Relaxed structures: P212121 ZnO2H2(001) on P3221 SiO2(01-11)

3 cells of ZnO2H2(001) on 2 of SiO2(01-11), with [010] along [2-1-10]; the film is strained by −3.6% and −4.3% in the plane and +4.9% along its normal. The learned potential PET-MAD placed the film on the substrate, for up to three pairs of terminations. DFT then relaxed up to 6 Å on each side of the interface, with the rest of the substrate held and the rest of the film rigid, and the same atoms of each slab alone.

The interface (60 H, 132 O, 36 Si and 30 Zn atoms), relaxed in r2SCAN+rVV10:
258
Lattice="4.874 0 0 0 13.6808 0 0 0 56" pbc="T T F"
O 3.545 5.478 7.371
O 1.108 12.318 7.371
O 1.809 3.472 8.17
O 4.245 10.313 8.17
Si 2.731 4.816 8.485
Si 0.294 11.656 8.485
O 4.761 1.616 8.635
O 2.324 8.456 8.635
Si 1.31 2.265 9.055
Si 3.747 9.106 9.055
O 2.303 0.99 9.184
O 4.74 7.83 9.184
Si 3.807 0.562 9.34
O 1.646 5.864 9.274
Si 1.37 7.403 9.34
O 4.083 12.705 9.274
O 3.58 4.306 9.843
O 1.143 11.146 9.843
O 1.1 2.708 10.616
O 3.537 9.549 10.616
O 4.152 0.84 11.286
O 1.715 7.68 11.286
Si 3.594 4.703 11.374
Si 1.157 11.543 11.374
O 4.586 5.973 11.658
O 2.149 12.813 11.658
Si 0.173 2.236 11.808
Si 2.61 9.077 11.808
O 2.179 5.136 12.009
O 4.616 11.976 12.009
O 4.017 3.386 12.237
Si 1.16 6.329 12.228
O 1.58 10.226 12.237
Si 3.597 13.17 12.228
O 1.107 1.922 13.064
O 3.544 8.762 13.064
O 1.107 6.646 13.804
O 3.544 13.487 13.804
Si 1.132 2.183 14.659
Si 3.569 9.024 14.659
O 4.112 5.115 14.807
O 1.675 11.955 14.807
O 2.092 3.444 14.98
O 4.529 10.285 14.98
Si 0.173 6.402 15.095
Si 2.61 13.242 15.095
O 4.529 2.519 15.21
O 2.092 9.36 15.21
O 1.675 0.849 15.382
O 4.112 7.689 15.382
Si 3.569 3.78 15.53
Si 1.132 10.621 15.53
O 1.107 6.158 16.385
O 3.544 12.998 16.385
O 3.544 4.042 17.126
O 1.107 10.882 17.126
Si 1.132 6.419 17.981
Si 3.569 13.259 17.981
O 1.675 2.51 18.129
O 4.112 9.351 18.129
O 4.529 0.84 18.301
O 2.092 7.68 18.301
Si 2.61 3.797 18.416
Si 0.173 10.638 18.416
O 4.529 6.755 18.531
O 2.092 13.595 18.531
O 1.675 5.085 18.703
O 4.112 11.925 18.703
Si 1.132 1.176 18.852
Si 3.569 8.016 18.852
O 3.544 3.553 19.707
O 1.107 10.393 19.707
O 1.107 1.437 20.447
O 3.544 8.277 20.447
Si 3.576 3.808 21.308
Si 1.165 10.651 21.311
O 1.682 6.724 21.527
O 4.154 13.573 21.536
O 4.54 5.062 21.633
O 2.141 11.899 21.645
Si 2.628 8.013 21.736
Si 0.205 1.196 21.763
O 2.1 4.131 21.87
O 4.575 10.987 21.9
O 4.129 2.476 22.034
O 1.708 9.311 22.025
Si 1.131 5.38 22.233
Si 3.602 12.233 22.251
O 3.681 7.769 22.929
O 1.175 0.994 23.046
O 1.082 5.565 23.833
O 3.559 12.482 23.849
Si 3.589 8.044 24.509
Si 1.143 1.17 24.65
O 1.663 11.006 24.838
O 4.032 4.127 24.903
O 2.046 8.363 24.853
O 4.486 9.338 24.901
O 4.505 1.477 25.148
O 2.061 2.423 25.112
Si 0.168 5.401 25.165
Si 2.665 12.243 25.188
O 4.077 6.722 25.287
Si 1.132 9.593 25.374
O 1.665 13.527 25.399
Si 3.576 2.741 25.548
O 0.98 5.197 26.508
O 3.5 12.007 26.523
H 3.251 7.285 26.999
O 1.228 9.542 27.007
O 3.7 2.867 27.209
H 2.093 8.932 27.231
O 3.133 8.066 27.555
H 3.803 2.027 27.727
Zn 4.58 12.737 27.81
Zn 0.106 4.472 27.996
H 2.027 12.063 28.06
H 2.144 3.208 28.246
Zn 4.682 8.886 28.292
H 1.907 7.725 28.632
O 1.402 12.522 28.65
O 3.864 0.553 28.877
O 1.469 3.399 28.916
O 3.876 5.241 29.32
O 1.224 8.002 29.292
O 3.737 10.209 29.367
H 4.562 0.844 29.511
H 1.175 2.151 29.928
Zn 2.324 0.024 30.007
H 4.529 5.535 30.002
H 4.415 10.452 30.042
H 1.214 11.388 30.004
H 1.113 6.717 30.145
Zn 2.345 4.58 30.248
Zn 2.304 9.29 30.31
O 1.062 1.4 30.57
O 1.049 10.746 30.725
O 1.07 5.944 30.78
O 2.679 12.953 31.795
O 2.598 3.703 31.964
O 2.635 8.371 31.982
Zn 1.365 2.227 32.346
Zn 1.437 6.881 32.424
Zn 1.48 11.526 32.444
H 2.584 13.668 32.471
H 2.455 4.406 32.647
H 3.982 3.193 32.703
H 4.005 7.775 32.692
H 2.519 9.053 32.694
H 4.044 12.332 32.657
O 4.7 2.881 33.313
O 4.7 7.441 33.313
O 4.7 12.001 33.313
O 2.268 1.176 33.745
O 2.268 5.736 33.745
O 2.268 10.296 33.745
H 1.576 0.878 34.391
H 0.108 4.117 34.362
H 1.576 5.438 34.391
H 0.108 8.677 34.362
H 1.576 9.998 34.391
H 0.108 13.237 34.362
Zn 3.868 1.734 34.662
Zn 3.868 6.294 34.662
Zn 3.868 10.855 34.662
O 0.203 0.256 35.066
O 0.203 4.817 35.066
O 0.203 9.377 35.066
O 3.691 2.536 36.425
O 3.691 7.097 36.425
O 3.691 11.657 36.425
Zn 0.038 4.013 36.822
Zn 0.038 8.573 36.822
Zn 0.038 13.133 36.822
H 3.845 1.844 37.124
H 2.332 3.097 37.13
H 3.845 6.405 37.124
H 2.332 7.657 37.13
H 3.845 10.965 37.124
H 2.332 12.218 37.13
O 1.631 3.457 37.746
O 1.631 8.018 37.746
O 1.631 12.578 37.746
O 4.065 0.597 38.174
O 4.065 5.157 38.174
O 4.065 9.717 38.174
H 4.759 0.895 38.818
H 1.356 2.228 38.797
H 4.759 5.455 38.818
H 1.356 6.788 38.797
H 4.759 10.016 38.818
H 1.356 11.349 38.797
Zn 2.466 0.046 39.093
Zn 2.466 4.606 39.093
Zn 2.466 9.166 39.093
O 1.259 1.525 39.498
O 1.259 6.085 39.498
O 1.259 10.646 39.498
O 2.645 3.802 40.857
O 2.645 8.362 40.857
O 2.645 12.922 40.857
Zn 1.423 2.324 41.257
Zn 1.423 6.885 41.257
Zn 1.423 11.445 41.257
H 3.999 3.241 41.556
H 2.494 4.493 41.557
H 3.999 7.801 41.556
H 2.494 9.053 41.557
H 3.999 12.361 41.556
H 2.494 13.614 41.557
O 4.7 2.881 42.17
O 4.7 7.441 42.17
O 4.7 12.001 42.17
O 2.268 1.176 42.603
O 2.268 5.736 42.603
O 2.268 10.296 42.603
H 1.572 0.844 43.23
H 0.108 4.117 43.219
H 1.572 5.404 43.23
H 0.108 8.677 43.219
H 1.572 9.964 43.23
H 0.108 13.237 43.219
Zn 3.871 1.723 43.511
Zn 3.871 6.283 43.511
Zn 3.871 10.844 43.511
O 0.225 0.25 43.927
O 0.225 4.81 43.927
O 0.225 9.37 43.927
O 3.666 2.541 45.257
O 3.666 7.101 45.257
O 3.666 11.661 45.257
Zn 0.033 3.98 45.679
Zn 0.033 8.54 45.679
Zn 0.033 13.1 45.679
H 3.854 1.839 45.937
H 3.854 6.399 45.937
H 3.854 10.96 45.937
H 2.306 3.113 46.064
H 2.306 7.673 46.064
H 2.306 12.233 46.064
O 1.61 3.474 46.665
O 1.61 8.034 46.665
O 1.61 12.595 46.665
O 4.078 0.631 47
O 4.078 5.191 47
O 4.078 9.751 47
Zn 2.337 0.417 47.633
Zn 2.337 4.977 47.633
Zn 2.337 9.537 47.633
H 4.765 0.919 47.712
H 4.765 5.479 47.712
H 4.765 10.04 47.712
H 1.138 2.199 48.469
H 1.138 6.759 48.469
H 1.138 11.32 48.469
O 1.038 1.253 48.625
O 1.038 5.813 48.625
O 1.038 10.373 48.625

The strained slab of P212121 ZnO2H2(001) alone (60 H, 60 O and 30 Zn atoms), relaxed in r2SCAN+rVV10:
150
Lattice="4.874 0 0 0 13.6808 0 0 0 35.84" pbc="T T F"
H 0.406 10.785 6.703
O 4.65 10.666 7.416
O 3.362 2.47 7.992
O 3.319 7.673 7.979
H 3.575 1.55 8.202
H 3.585 6.804 8.311
Zn 4.583 8.97 8.457
H 2.054 7.976 8.685
H 2.152 2.971 8.755
Zn 4.586 3.588 8.778
Zn 4.59 11.962 8.806
H 2.196 11.607 9.078
O 1.296 8.276 9.328
O 1.466 3.393 9.389
O 1.576 12.294 9.357
O 4.013 13.668 9.483
O 3.887 5.163 9.614
O 3.742 10.298 9.879
H 4.736 0.417 9.983
H 4.571 5.566 10.195
H 1.272 2.098 10.402
H 1.167 6.899 10.38
Zn 2.293 4.695 10.607
H 4.424 10.336 10.604
H 1.187 11.312 10.647
Zn 2.419 13.622 10.578
Zn 2.253 9.239 10.684
O 1.174 1.35 11.047
O 1.096 6.165 11.043
O 0.991 10.616 11.312
O 2.543 3.785 12.337
O 2.637 8.366 12.378
O 2.676 12.933 12.387
Zn 1.383 2.263 12.79
Zn 1.411 6.891 12.832
Zn 1.455 11.523 12.945
H 3.985 3.217 13.149
H 2.435 4.462 13.05
H 3.995 7.784 13.136
H 2.509 9.064 13.069
H 4.005 12.348 13.125
H 2.546 13.657 13.052
O 4.684 2.891 13.764
O 4.684 7.452 13.764
O 4.684 12.012 13.764
O 2.253 1.186 14.196
O 2.253 5.747 14.196
O 2.253 10.307 14.196
H 1.56 0.888 14.841
H 0.093 4.127 14.812
H 1.56 5.449 14.841
H 0.093 8.687 14.812
H 1.56 10.009 14.841
H 0.093 13.248 14.812
Zn 3.852 1.745 15.113
Zn 3.852 6.305 15.113
Zn 3.852 10.865 15.113
O 0.188 0.267 15.517
O 0.188 4.827 15.517
O 0.188 9.387 15.517
O 3.675 2.547 16.876
O 3.675 7.107 16.876
O 3.675 11.668 16.876
Zn 0.022 4.023 17.273
Zn 0.022 8.583 17.273
Zn 0.022 13.143 17.273
H 3.829 1.855 17.574
H 2.316 3.108 17.581
H 3.829 6.415 17.574
H 2.316 7.668 17.581
H 3.829 10.975 17.574
H 2.316 12.228 17.581
O 1.616 3.468 18.197
O 1.616 8.028 18.197
O 1.616 12.588 18.197
O 4.05 0.607 18.625
O 4.05 5.167 18.625
O 4.05 9.728 18.625
H 1.34 2.239 19.248
H 1.34 6.799 19.248
H 1.34 11.359 19.248
H 4.744 0.906 19.268
H 4.744 5.466 19.268
H 4.744 10.026 19.268
Zn 2.451 0.056 19.544
Zn 2.451 4.616 19.544
Zn 2.451 9.177 19.544
O 1.244 1.536 19.949
O 1.244 6.096 19.949
O 1.244 10.656 19.949
O 2.629 3.812 21.308
O 2.629 8.373 21.308
O 2.629 12.933 21.308
Zn 1.407 2.335 21.707
Zn 1.407 6.895 21.707
Zn 1.407 11.455 21.707
H 3.983 3.251 22.006
H 2.479 4.504 22.008
H 3.983 7.811 22.006
H 2.479 9.064 22.008
H 3.983 12.372 22.006
H 2.479 13.624 22.008
O 4.684 2.891 22.621
O 4.684 7.452 22.621
O 4.684 12.012 22.621
O 2.253 1.186 23.054
O 2.253 5.747 23.054
O 2.253 10.307 23.054
H 1.557 0.854 23.68
H 0.093 4.127 23.67
H 1.557 5.414 23.68
H 0.093 8.687 23.67
H 1.557 9.975 23.68
H 0.093 13.248 23.67
Zn 3.856 1.734 23.962
Zn 3.856 6.294 23.962
Zn 3.856 10.854 23.962
O 0.21 0.26 24.378
O 0.21 4.821 24.378
O 0.21 9.381 24.378
O 3.65 2.551 25.708
O 3.65 7.111 25.708
O 3.65 11.672 25.708
Zn 0.017 3.99 26.13
Zn 0.017 8.551 26.13
Zn 0.017 13.111 26.13
H 3.838 1.849 26.388
H 3.838 6.41 26.388
H 3.838 10.97 26.388
H 2.291 3.123 26.515
H 2.291 7.684 26.515
H 2.291 12.244 26.515
O 1.595 3.485 27.116
O 1.595 8.045 27.116
O 1.595 12.605 27.116
O 4.062 0.641 27.451
O 4.062 5.201 27.451
O 4.062 9.762 27.451
Zn 2.321 0.427 28.084
Zn 2.321 4.987 28.084
Zn 2.321 9.548 28.084
H 4.75 0.929 28.162
H 4.75 5.49 28.162
H 4.75 10.05 28.162
H 1.123 2.21 28.92
H 1.123 6.77 28.92
H 1.123 11.33 28.92
O 1.023 1.263 29.075
O 1.023 5.823 29.075
O 1.023 10.384 29.075
